Relaxed structures from a DFT study of Ni at the coincidence interface of Rh(111) with Al-terminated α-Al2O3(0001)

They can include metastable forms and reference structures, such as a clean host or a free molecule. Learned potentials proposed many of the starting structures, and made any amorphous part.

A periodic cell (Al32NiO48Rh83, net moment 5.3 μB), relaxed in r2SCAN with the first 28 atoms held:
164
Lattice="8.0621 4.6547 0 -8.0621 4.6547 0 0 0 24.9" pbc="T T T"
O 1.308 0.843 20.363
O 2.65 3.04 20.363
O 0.077 3.103 20.363
O -2.723 3.17 20.363
O 5.339 3.17 20.363
O -3.954 5.43 20.363
O -1.381 5.367 20.363
O 4.108 5.43 20.363
O 6.681 5.367 20.363
O 1.308 5.498 20.363
O 2.65 7.694 20.363
O 0.077 7.758 20.363
Al -1.342 2.329 20.955
Al -5.374 4.656 20.955
Al 2.689 4.656 20.955
Al -1.342 6.983 20.955
Rh 0.012 1.549 23.277
Rh 2.687 1.564 23.277
Rh -4.019 3.876 23.277
Rh -1.344 3.892 23.277
Rh 1.336 3.872 23.277
Rh 4.043 3.876 23.277
Rh 6.718 3.892 23.277
Rh -2.695 6.2 23.277
Rh 0.012 6.203 23.277
Rh 2.687 6.219 23.277
Rh 5.367 6.2 23.277
Rh 1.336 8.527 23.277
Rh -1.343 0.788 0.543
Rh -5.373 3.116 0.544
Rh -2.677 3.095 0.542
Rh -0.011 3.098 0.544
Rh 2.689 3.115 0.544
Rh -6.709 5.423 0.544
Rh -4.042 5.426 0.544
Rh -1.342 5.443 0.544
Rh 1.354 5.423 0.544
Rh 4.02 5.425 0.541
Rh -2.677 7.75 0.544
Rh -0.011 7.753 0.544
Rh -4.03 2.327 2.717
Rh -1.344 2.327 2.735
Rh 1.344 2.327 2.715
Rh 4.032 2.328 2.717
Rh -8.061 4.654 2.718
Rh -5.373 4.654 2.735
Rh -2.687 4.656 2.715
Rh 0.001 4.654 2.717
Rh 2.688 4.654 2.736
Rh 5.375 4.656 2.714
Rh -1.343 6.982 2.735
Rh 1.345 6.982 2.714
Rh -2.687 1.551 4.93
Rh 0.002 1.55 4.925
Rh 2.688 1.552 4.926
Rh -6.715 3.877 4.932
Rh -4.029 3.879 4.925
Rh -1.344 3.879 4.925
Rh 1.342 3.877 4.933
Rh 4.031 3.878 4.926
Rh -2.686 6.209 4.933
Rh 0.001 6.205 4.926
Rh 2.687 6.205 4.925
Rh -1.342 8.533 4.925
Rh -1.342 0.775 7.128
Rh 1.344 0.777 7.131
Rh -5.375 3.104 7.126
Rh -2.686 3.101 7.129
Rh 0.002 3.104 7.125
Rh 2.693 3.102 7.133
Rh -4.032 5.428 7.133
Rh -1.339 5.427 7.132
Rh 1.347 5.431 7.133
Rh 4.032 5.431 7.129
Rh -2.686 7.754 7.126
Rh -0.003 7.757 7.131
Rh -0.002 0.001 9.329
Rh -4.02 2.321 9.331
Rh -1.356 2.316 9.31
Rh 1.342 2.328 9.296
Rh -2.683 4.648 9.297
Rh 0.003 4.648 9.332
Rh -5.376 4.652 9.307
Rh 2.693 4.653 9.31
Rh 5.378 4.668 9.298
Rh -4.024 6.981 9.332
Rh -1.347 6.981 9.31
Rh 1.345 6.983 9.294
Rh -0.017 1.624 11.475
Rh -1.432 3.81 11.488
Rh 1.419 3.832 11.488
Rh -4.02 3.939 11.488
Rh 6.642 3.858 11.477
Rh 4.048 3.986 11.488
Rh -5.451 6.16 11.493
Rh -2.613 6.158 11.489
Rh 2.637 6.166 11.487
Ni 5.447 6.159 11.52
Rh 0.003 6.292 11.493
Rh 1.418 8.487 11.489
Al -0.002 0.002 13.418
Al -4.027 2.324 13.426
Al 4.032 2.329 13.416
Al -0.001 4.653 13.416
O 2.571 1.523 13.813
O 0.033 1.669 13.812
O -1.463 3.849 13.811
O 1.428 3.792 13.813
O 6.6 3.849 13.81
O -3.998 3.994 13.816
O 4.063 3.997 13.81
O -2.604 6.119 13.813
O 5.462 6.118 13.797
O 2.57 6.178 13.816
O 0.033 6.321 13.814
O 1.426 8.447 13.816
Al -1.349 2.325 14.785
Al -5.375 4.655 14.792
Al 2.687 4.655 14.791
Al -1.345 6.984 14.79
Al 1.341 2.328 15.049
Al 5.374 4.66 15.042
Al -2.688 4.655 15.05
Al 1.343 6.982 15.05
O -1.338 0.874 15.974
O -2.607 3.05 15.976
O -0.09 3.061 15.975
O -5.369 3.201 15.978
O 2.693 3.201 15.976
O -6.637 5.378 15.977
O -4.119 5.388 15.977
O 1.425 5.377 15.977
O 3.944 5.388 15.975
O -1.338 5.529 15.977
O -2.607 7.707 15.974
O -0.088 7.715 15.977
Al -0.001 0.001 16.914
Al -4.031 2.328 16.915
Al 4.032 2.329 16.914
Al 0 4.655 16.915
Al -1.343 2.329 17.391
Al -5.374 4.656 17.395
Al 2.687 4.656 17.394
Al -1.343 6.983 17.394
O 0.019 1.446 18.184
O 2.771 1.623 18.185
O -4.011 3.773 18.185
O 4.051 3.773 18.184
O -1.26 3.95 18.184
O 1.242 3.916 18.185
O 6.802 3.95 18.185
O 0.02 6.1 18.185
O -2.789 6.244 18.184
O 5.273 6.244 18.184
O 2.771 6.277 18.185
O 1.242 8.572 18.185
Al 1.345 2.329 19.243
Al -2.686 4.655 19.243
Al 5.376 4.656 19.243
Al 1.345 6.983 19.243
Al 0.001 0.001 19.494
Al -4.03 2.328 19.494
Al 4.032 2.328 19.494
Al 0.001 4.656 19.494

A periodic cell (Al32NiO48Rh83, net moment 6.3 μB), relaxed in r2SCAN with the first 28 atoms held:
164
Lattice="8.0621 4.6547 0 -8.0621 4.6547 0 0 0 24.9" pbc="T T T"
O 1.308 0.843 20.363
O 2.65 3.04 20.363
O 0.077 3.103 20.363
O -2.723 3.17 20.363
O 5.339 3.17 20.363
O -3.954 5.43 20.363
O -1.381 5.367 20.363
O 4.108 5.43 20.363
O 6.681 5.367 20.363
O 1.308 5.498 20.363
O 2.65 7.694 20.363
O 0.077 7.758 20.363
Al -1.342 2.329 20.955
Al -5.374 4.656 20.955
Al 2.689 4.656 20.955
Al -1.342 6.983 20.955
Rh 0.012 1.549 23.277
Rh 2.687 1.564 23.277
Rh -4.019 3.876 23.277
Rh -1.344 3.892 23.277
Rh 1.336 3.872 23.277
Rh 4.043 3.876 23.277
Rh 6.718 3.892 23.277
Rh -2.695 6.2 23.277
Rh 0.012 6.203 23.277
Rh 2.687 6.219 23.277
Rh 5.367 6.2 23.277
Rh 1.336 8.527 23.277
Rh -1.344 0.788 0.544
Rh -5.374 3.116 0.543
Rh -2.677 3.096 0.543
Rh -0.01 3.098 0.543
Rh 2.688 3.115 0.544
Rh -6.709 5.424 0.544
Rh -4.041 5.425 0.543
Rh -1.343 5.443 0.543
Rh 1.353 5.424 0.543
Rh 4.02 5.425 0.542
Rh -2.678 7.751 0.543
Rh -0.011 7.753 0.542
Rh -0.001 0.001 2.714
Rh -4.031 2.328 2.713
Rh -1.344 2.327 2.732
Rh 1.344 2.328 2.716
Rh 4.031 2.327 2.714
Rh -5.373 4.656 2.732
Rh -2.684 4.653 2.719
Rh 0.001 4.656 2.714
Rh 2.687 4.656 2.732
Rh 5.371 4.653 2.719
Rh -1.343 6.983 2.732
Rh 1.344 6.987 2.719
Rh -2.685 1.555 4.925
Rh 0.002 1.553 4.927
Rh 2.685 1.552 4.927
Rh -6.719 3.879 4.925
Rh -4.034 3.88 4.924
Rh -1.344 3.879 4.924
Rh 1.344 3.877 4.927
Rh 4.031 3.879 4.924
Rh -2.69 6.21 4.924
Rh -0.001 6.203 4.924
Rh 2.688 6.203 4.924
Rh -1.34 8.534 4.924
Rh -1.339 0.778 7.129
Rh 1.344 0.786 7.137
Rh -5.376 3.103 7.126
Rh -2.686 3.104 7.126
Rh 0.008 3.099 7.137
Rh 2.679 3.099 7.137
Rh 5.374 3.105 7.127
Rh -4.036 5.434 7.129
Rh -1.345 5.43 7.127
Rh 1.343 5.425 7.13
Rh 4.031 5.43 7.126
Rh 0.001 7.758 7.127
Rh 0.008 0.013 9.319
Rh -4.032 2.328 9.322
Rh -1.33 2.33 9.297
Ni 1.343 2.327 9.296
Rh 4.016 2.328 9.319
Rh 0.006 4.641 9.319
Rh 2.681 4.642 9.296
Rh -5.384 4.666 9.296
Rh -2.688 4.654 9.289
Rh 5.374 4.654 9.29
Rh -1.344 6.982 9.302
Rh 1.343 6.981 9.29
Rh 2.611 1.522 11.441
Rh 0.01 1.63 11.442
Rh 1.405 3.828 11.441
Rh -6.644 3.842 11.479
Rh -1.416 3.83 11.478
Rh 6.635 3.835 11.484
Rh -4.029 3.967 11.48
Rh 4.023 3.963 11.479
Rh -2.611 6.157 11.484
Rh 2.606 6.165 11.48
Rh 5.448 6.157 11.48
Rh 0.002 6.298 11.484
Al 0.001 0.013 13.414
Al -4.031 2.328 13.419
Al 4.02 2.322 13.413
Al 0.011 4.648 13.413
O 2.565 1.525 13.825
O 0.038 1.672 13.825
O 1.429 3.787 13.826
O -1.458 3.852 13.81
O 6.605 3.852 13.808
O -3.999 3.997 13.811
O 4.065 3.992 13.811
O -2.607 6.122 13.809
O 5.461 6.12 13.811
O 2.57 6.176 13.811
O 0.033 6.319 13.808
O 1.425 8.448 13.811
Al -1.341 2.329 14.791
Al -5.376 4.657 14.791
Al 2.688 4.653 14.791
Al -1.343 6.982 14.786
Al -2.687 4.656 15.047
Al 5.376 4.655 15.047
Al 1.344 6.982 15.047
Al 1.344 2.328 15.054
O -1.339 0.873 15.978
O -2.606 3.051 15.974
O -0.089 3.06 15.984
O -5.368 3.2 15.974
O 2.695 3.203 15.985
O -6.635 5.376 15.984
O -4.117 5.386 15.978
O 1.426 5.379 15.978
O 3.945 5.388 15.974
O -1.337 5.529 15.974
O -2.605 7.705 15.974
O -0.087 7.714 15.974
Al 0 0 16.914
Al -4.03 2.328 16.913
Al 4.033 2.328 16.914
Al 0 4.657 16.914
Al -1.341 2.329 17.393
Al -5.375 4.656 17.393
Al 2.688 4.654 17.394
Al -1.343 6.983 17.391
O 0.02 1.445 18.187
O 2.772 1.623 18.187
O -4.011 3.773 18.185
O 4.053 3.773 18.186
O 1.242 3.917 18.187
O 6.802 3.949 18.185
O -1.261 3.951 18.186
O 0.02 6.101 18.185
O -2.788 6.244 18.185
O 5.274 6.245 18.185
O 2.772 6.277 18.185
O 1.242 8.57 18.186
Al 1.345 2.329 19.242
Al -2.686 4.656 19.241
Al 5.376 4.656 19.241
Al 1.345 6.983 19.241
Al 0.001 0.001 19.493
Al -4.03 2.328 19.493
Al 4.032 2.328 19.493
Al 0.001 4.656 19.493

A periodic cell (Al32NiO48Rh83, net moment 5.9 μB), relaxed in r2SCAN with the first 28 atoms held:
164
Lattice="8.0621 4.6547 0 -8.0621 4.6547 0 0 0 24.9" pbc="T T T"
O 1.308 0.843 20.363
O 2.65 3.04 20.363
O 0.077 3.103 20.363
O -2.723 3.17 20.363
O 5.339 3.17 20.363
O -3.954 5.43 20.363
O -1.381 5.367 20.363
O 4.108 5.43 20.363
O 6.681 5.367 20.363
O 1.308 5.498 20.363
O 2.65 7.694 20.363
O 0.077 7.758 20.363
Al -1.342 2.329 20.955
Al -5.374 4.656 20.955
Al 2.689 4.656 20.955
Al -1.342 6.983 20.955
Rh 0.012 1.549 23.277
Rh 2.687 1.564 23.277
Rh -4.019 3.876 23.277
Rh -1.344 3.892 23.277
Rh 1.336 3.872 23.277
Rh 4.043 3.876 23.277
Rh 6.718 3.892 23.277
Rh -2.695 6.2 23.277
Rh 0.012 6.203 23.277
Rh 2.687 6.219 23.277
Rh 5.367 6.2 23.277
Rh 1.336 8.527 23.277
Rh -1.343 0.789 0.543
Rh -5.373 3.116 0.542
Rh -2.677 3.095 0.543
Rh -0.012 3.098 0.543
Rh 2.688 3.116 0.543
Rh -6.707 5.422 0.543
Rh -4.043 5.425 0.542
Rh -1.343 5.445 0.543
Rh 1.354 5.422 0.542
Rh 4.018 5.425 0.543
Rh -2.677 7.751 0.543
Rh -0.012 7.753 0.542
Rh 0.001 0.001 2.713
Rh -4.031 2.327 2.713
Rh -1.343 2.328 2.736
Rh 1.344 2.327 2.711
Rh 4.031 2.328 2.713
Rh -5.371 4.653 2.739
Rh -2.687 4.656 2.71
Rh -0.001 4.656 2.714
Rh 2.684 4.653 2.739
Rh 5.373 4.655 2.711
Rh -1.344 6.987 2.739
Rh 1.343 6.982 2.71
Rh -2.686 1.552 4.926
Rh -0.001 1.553 4.926
Rh 2.684 1.554 4.923
Rh -4.031 3.878 4.924
Rh -1.345 3.877 4.926
Rh 1.343 3.879 4.925
Rh 4.035 3.879 4.924
Rh 6.718 3.879 4.924
Rh -2.689 6.203 4.925
Rh 0.002 6.203 4.923
Rh 2.689 6.21 4.923
Rh 1.34 8.534 4.924
Rh -1.343 0.787 7.136
Rh 1.34 0.777 7.129
Rh -5.374 3.106 7.126
Rh -2.678 3.097 7.136
Rh -0.01 3.099 7.135
Rh 2.687 3.106 7.126
Rh -4.034 5.43 7.126
Rh -1.343 5.427 7.129
Rh 1.346 5.428 7.127
Rh 4.033 5.433 7.129
Rh -2.685 7.757 7.126
Rh -0.004 7.757 7.126
Rh -0.009 0.012 9.318
Rh -4.016 2.328 9.318
Ni -1.344 2.328 9.306
Rh 1.329 2.328 9.284
Rh 4.031 2.327 9.321
Rh -2.682 4.641 9.284
Rh -0.007 4.641 9.318
Rh -5.376 4.655 9.303
Rh 2.686 4.655 9.303
Rh 5.383 4.666 9.284
Rh -1.344 6.982 9.302
Rh 1.343 6.982 9.288
Rh -2.618 1.52 11.439
Rh -0.01 1.628 11.438
Rh -1.408 3.832 11.438
Rh 2.609 1.505 11.48
Rh 1.41 3.828 11.479
Rh 6.639 3.845 11.479
Rh -4.023 3.962 11.479
Rh 4.029 3.967 11.48
Rh -2.611 6.162 11.48
Rh 2.607 6.159 11.484
Rh -0.002 6.297 11.484
Rh 1.422 8.487 11.484
Al 0 0.015 13.413
Al -4.018 2.321 13.414
Al 4.031 2.328 13.419
Al -0.012 4.648 13.413
O 2.569 1.523 13.81
O 0.032 1.674 13.827
O -1.464 3.846 13.827
O 1.425 3.795 13.809
O 6.605 3.852 13.808
O -3.998 3.991 13.809
O 4.065 3.997 13.81
O -2.602 6.119 13.811
O 5.465 6.119 13.827
O 2.575 6.18 13.808
O 0.034 6.318 13.808
O 1.424 8.449 13.808
Al -1.343 2.328 14.8
Al -5.374 4.654 14.787
Al 2.686 4.656 14.787
Al -1.342 6.984 14.787
Al 1.341 2.328 15.05
Al -2.685 4.652 15.05
Al 5.377 4.659 15.049
Al 1.344 6.983 15.044
O -1.338 0.873 15.986
O -2.606 3.051 15.986
O -0.085 3.06 15.986
O -5.369 3.2 15.974
O 2.693 3.201 15.973
O -6.634 5.376 15.978
O -4.117 5.387 15.973
O 1.425 5.378 15.974
O 3.942 5.386 15.978
O -1.337 5.531 15.978
O -2.606 7.705 15.973
O -0.086 7.715 15.974
Al 0.001 0 16.914
Al -4.031 2.328 16.915
Al 4.032 2.328 16.912
Al 0.001 4.656 16.914
Al -1.343 2.328 17.398
Al -5.375 4.656 17.392
Al 2.689 4.656 17.392
Al -1.343 6.982 17.392
O 0.021 1.445 18.188
O 2.772 1.623 18.184
O -4.012 3.773 18.186
O 4.052 3.772 18.184
O 1.244 3.918 18.186
O 6.803 3.948 18.186
O -1.26 3.951 18.188
O 0.021 6.101 18.185
O -2.789 6.244 18.184
O 5.273 6.244 18.188
O 2.771 6.277 18.185
O 1.243 8.571 18.185
Al 1.345 2.329 19.242
Al -2.687 4.656 19.242
Al 5.376 4.655 19.242
Al 1.345 6.983 19.241
Al 0.001 0.001 19.493
Al -4.03 2.328 19.494
Al 4.032 2.328 19.493
Al 0.001 4.656 19.493

A periodic cell (Al32NiO48Rh83, net moment 6.1 μB), relaxed in r2SCAN with the first 28 atoms held:
164
Lattice="8.0621 4.6547 0 -8.0621 4.6547 0 0 0 24.9" pbc="T T T"
O 1.308 0.843 20.363
O 2.65 3.04 20.363
O 0.077 3.103 20.363
O -2.723 3.17 20.363
O 5.339 3.17 20.363
O -3.954 5.43 20.363
O -1.381 5.367 20.363
O 4.108 5.43 20.363
O 6.681 5.367 20.363
O 1.308 5.498 20.363
O 2.65 7.694 20.363
O 0.077 7.758 20.363
Al -1.342 2.329 20.955
Al -5.374 4.656 20.955
Al 2.689 4.656 20.955
Al -1.342 6.983 20.955
Rh 0.012 1.549 23.277
Rh 2.687 1.564 23.277
Rh -4.019 3.876 23.277
Rh -1.344 3.892 23.277
Rh 1.336 3.872 23.277
Rh 4.043 3.876 23.277
Rh 6.718 3.892 23.277
Rh -2.695 6.2 23.277
Rh 0.012 6.203 23.277
Rh 2.687 6.219 23.277
Rh 5.367 6.2 23.277
Rh 1.336 8.527 23.277
Rh -1.342 0.788 0.544
Rh -5.373 3.115 0.543
Rh -2.678 3.095 0.543
Rh -0.011 3.1 0.543
Rh 2.689 3.115 0.543
Rh -6.71 5.423 0.543
Rh -4.043 5.426 0.542
Rh -1.342 5.444 0.543
Rh 1.353 5.423 0.543
Rh 4.02 5.426 0.542
Rh -2.678 7.75 0.543
Rh -0.011 7.754 0.543
Rh 0 0 2.718
Rh -4.028 2.326 2.721
Rh -1.343 2.329 2.732
Rh 1.343 2.329 2.711
Rh 4.028 2.326 2.721
Rh -5.374 4.654 2.732
Rh -2.687 4.655 2.711
Rh 0 4.659 2.721
Rh 2.688 4.655 2.732
Rh 5.374 4.654 2.711
Rh -1.345 6.983 2.732
Rh 1.345 6.983 2.711
Rh -2.687 1.552 4.926
Rh 0 1.55 4.925
Rh 2.686 1.551 4.925
Rh -6.72 3.88 4.926
Rh -4.033 3.882 4.923
Rh -1.346 3.876 4.924
Rh 1.345 3.876 4.924
Rh 4.034 3.882 4.924
Rh 6.719 3.88 4.926
Rh -2.684 6.207 4.924
Rh 0 6.207 4.925
Rh 2.683 6.207 4.924
Rh -1.333 0.771 7.138
Rh 1.334 0.77 7.137
Rh -5.378 3.106 7.128
Rh -2.688 3.101 7.127
Rh -0.001 3.099 7.128
Rh 2.689 3.102 7.127
Rh 5.379 3.105 7.129
Rh -4.033 5.433 7.126
Rh -1.341 5.431 7.126
Rh 1.342 5.429 7.127
Rh 4.031 5.433 7.126
Rh -0.001 7.77 7.137
Rh -4.032 2.328 9.321
Rh -1.338 2.314 9.298
Rh 1.336 2.314 9.286
Rh 4.031 2.328 9.321
Rh -5.391 4.656 9.298
Rh -2.688 4.654 9.286
Rh 0 4.654 9.321
Rh 2.687 4.656 9.299
Rh 5.389 4.655 9.286
Rh -1.336 6.995 9.298
Rh 1.335 6.994 9.286
Ni 0 0.001 9.351
Rh 2.608 1.508 11.478
Rh 0 1.632 11.461
Rh -1.417 3.839 11.478
Rh 1.412 3.835 11.479
Rh 6.645 3.838 11.462
Rh -4.031 3.96 11.478
Rh 4.031 3.96 11.479
Rh -2.619 6.164 11.478
Rh 2.613 6.166 11.479
Rh 5.449 6.16 11.478
Rh -0.001 6.294 11.478
Rh 1.412 8.491 11.461
Al 0.001 0.001 13.412
Al -4.031 2.328 13.419
Al 4.032 2.328 13.419
Al 0 4.654 13.419
O 2.571 1.523 13.811
O 0.034 1.665 13.814
O -1.461 3.849 13.814
O 1.428 3.792 13.814
O 6.604 3.852 13.813
O -3.998 3.996 13.814
O 4.065 3.996 13.814
O -2.602 6.12 13.814
O 5.459 6.12 13.812
O 2.57 6.178 13.814
O 0.034 6.323 13.811
O 1.425 8.448 13.814
Al -1.342 2.326 14.79
Al -5.376 4.655 14.79
Al 2.688 4.655 14.791
Al -1.343 6.984 14.789
Al 1.343 2.327 15.049
Al -2.687 4.655 15.05
Al 5.377 4.655 15.048
Al 1.344 6.984 15.048
O -1.338 0.874 15.978
O -2.605 3.05 15.977
O -0.087 3.06 15.977
O -5.369 3.201 15.977
O 2.694 3.201 15.977
O -6.636 5.378 15.979
O -4.118 5.388 15.977
O 1.426 5.378 15.977
O 3.945 5.387 15.977
O -1.337 5.528 15.977
O -2.605 7.705 15.977
O -0.087 7.714 15.978
Al 0.001 0.001 16.914
Al -4.03 2.328 16.914
Al 4.032 2.328 16.914
Al 0.001 4.655 16.914
Al -1.343 2.328 17.393
Al -5.374 4.656 17.393
Al 2.688 4.655 17.394
Al -1.342 6.983 17.393
O 0.02 1.446 18.185
O 2.772 1.623 18.186
O -4.011 3.773 18.185
O 4.051 3.773 18.185
O -1.26 3.95 18.185
O 1.242 3.917 18.185
O 6.802 3.95 18.186
O 0.02 6.1 18.186
O -2.788 6.244 18.185
O 5.273 6.244 18.186
O 2.771 6.277 18.185
O 1.243 8.571 18.185
Al 1.345 2.329 19.242
Al -2.686 4.656 19.242
Al 5.376 4.656 19.242
Al 1.345 6.983 19.242
Al 0.001 0.001 19.493
Al -4.03 2.328 19.494
Al 4.032 2.328 19.494
Al 0.001 4.656 19.494

A slab (Al32NiO48Rh83, net moment 10.3 μB), relaxed in r2SCAN with the first 28 atoms held:
164
Lattice="8.0621 4.6547 0 -8.0621 4.6547 0 0 0 35.74" pbc="T T F"
O 1.308 0.843 13.251
O 2.65 3.039 13.251
O 0.077 3.103 13.251
O -2.723 3.17 13.251
O 5.34 3.17 13.251
O -3.954 5.43 13.251
O -1.381 5.367 13.251
O 4.108 5.43 13.251
O 6.681 5.367 13.251
O 1.308 5.497 13.251
O 2.65 7.694 13.251
O 0.077 7.757 13.251
Al -1.342 2.328 13.843
Al -5.373 4.655 13.843
Al 2.689 4.655 13.843
Al -1.342 6.983 13.843
Rh 0.012 1.548 16.164
Rh 2.687 1.564 16.164
Rh -4.019 3.876 16.164
Rh -1.344 3.891 16.164
Rh 1.336 3.872 16.164
Rh 4.043 3.876 16.164
Rh 6.718 3.891 16.164
Rh -2.695 6.199 16.164
Rh 0.012 6.203 16.164
Rh 2.687 6.219 16.164
Rh 5.367 6.199 16.164
Rh 1.336 8.527 16.164
Al 0.001 0.001 6.5
Al -4.03 2.328 6.5
Al 4.032 2.328 6.5
Al 0.001 4.655 6.5
O 2.576 1.531 6.708
O 0.04 1.661 6.708
O 1.42 3.792 6.708
O -1.455 3.859 6.708
O 6.607 3.859 6.708
O -3.991 3.988 6.708
O 4.071 3.988 6.708
O -2.611 6.12 6.708
O 5.451 6.12 6.708
O 2.576 6.186 6.708
O 0.04 6.315 6.708
O 1.42 8.447 6.708
Al -1.342 2.328 7.623
Al -5.373 4.655 7.623
Al 2.689 4.655 7.623
Al -1.342 6.983 7.623
Al 1.345 2.328 7.877
Al -2.686 4.655 7.877
Al 5.376 4.655 7.877
Al 1.345 6.983 7.877
O -1.342 0.876 8.885
O -2.6 3.054 8.885
O -0.085 3.055 8.885
O -5.373 3.203 8.885
O 2.689 3.203 8.885
O -6.631 5.381 8.885
O -4.116 5.382 8.885
O 1.431 5.381 8.885
O 3.946 5.382 8.885
O -1.342 5.531 8.885
O -2.6 7.708 8.885
O -0.085 7.709 8.885
Al 0.001 0.001 9.773
Al -4.03 2.328 9.773
Al 4.032 2.328 9.773
Al 0.001 4.655 9.773
Al -1.342 2.328 10.22
Al -5.373 4.655 10.22
Al 2.689 4.655 10.22
Al -1.342 6.983 10.22
O 0.011 1.448 11.091
O 2.774 1.613 11.091
O -4.02 3.775 11.091
O 4.042 3.775 11.091
O -1.257 3.94 11.091
O 1.25 3.923 11.09
O 6.805 3.94 11.091
O 0.011 6.103 11.09
O -2.781 6.251 11.091
O 2.774 6.268 11.091
O 5.281 6.251 11.091
O 1.25 8.578 11.091
Al 1.345 2.328 12.083
Al -2.686 4.655 12.083
Al 5.376 4.656 12.083
Al 1.345 6.983 12.083
Al 0.001 0.001 12.347
Al -4.03 2.328 12.347
Al 4.033 2.328 12.347
Al 0.001 4.655 12.347
Rh -1.342 0.788 18.326
Rh -5.373 3.115 18.326
Rh -2.677 3.095 18.325
Rh -0.012 3.099 18.326
Rh 2.688 3.115 18.326
Rh -6.709 5.422 18.326
Rh -4.043 5.426 18.325
Rh -1.342 5.443 18.326
Rh 1.353 5.423 18.326
Rh 4.019 5.426 18.326
Rh -2.678 7.749 18.326
Rh -0.012 7.753 18.325
Rh -1.344 2.327 20.513
Rh 1.341 2.327 20.497
Rh 4.026 2.324 20.504
Rh -5.376 4.653 20.514
Rh -2.689 4.654 20.497
Rh -0.001 4.658 20.504
Rh 2.686 4.654 20.514
Rh 5.373 4.653 20.497
Rh 8.061 4.654 20.501
Rh -1.346 6.982 20.513
Rh 1.343 6.982 20.497
Rh 4.033 6.979 20.504
Rh -0.001 1.548 22.708
Rh 2.686 1.551 22.708
Rh -4.034 3.88 22.707
Rh -1.346 3.875 22.707
Rh 1.343 3.875 22.707
Rh 4.032 3.88 22.707
Rh 6.719 3.879 22.709
Rh -2.686 6.206 22.707
Rh -0.001 6.205 22.707
Rh 2.683 6.206 22.707
Rh 5.373 6.205 22.708
Rh 1.34 8.534 22.709
Rh 1.335 0.77 24.92
Rh -2.69 3.1 24.91
Rh -0.002 3.096 24.911
Rh 2.688 3.102 24.91
Rh 5.378 3.104 24.911
Rh -4.034 5.431 24.91
Rh -1.343 5.429 24.91
Rh 1.341 5.428 24.91
Rh 4.029 5.431 24.91
Rh 6.725 5.425 24.92
Rh -0.002 7.766 24.92
Rh 2.681 7.76 24.911
Rh -1.339 2.311 27.087
Rh 1.334 2.311 27.081
Rh 4.031 2.327 27.084
Rh -0.002 4.65 27.083
Rh -5.393 4.655 27.087
Rh -2.689 4.653 27.081
Rh 2.685 4.654 27.087
Rh 5.389 4.654 27.081
Ni 8.06 4.653 27.096
Rh -1.336 6.994 27.087
Rh 1.332 6.994 27.081
Rh 4.026 6.982 27.083
Rh -0.003 1.523 29.203
Rh 2.689 1.552 29.23
Rh -4.039 3.878 29.233
Rh -1.344 3.873 29.233
Rh 1.339 3.873 29.233
Rh 4.032 3.878 29.234
Rh 6.738 3.89 29.203
Rh -2.687 6.209 29.234
Rh -0.003 6.2 29.229
Rh 2.682 6.208 29.233
Rh 5.368 6.207 29.23
Rh 1.318 8.546 29.203
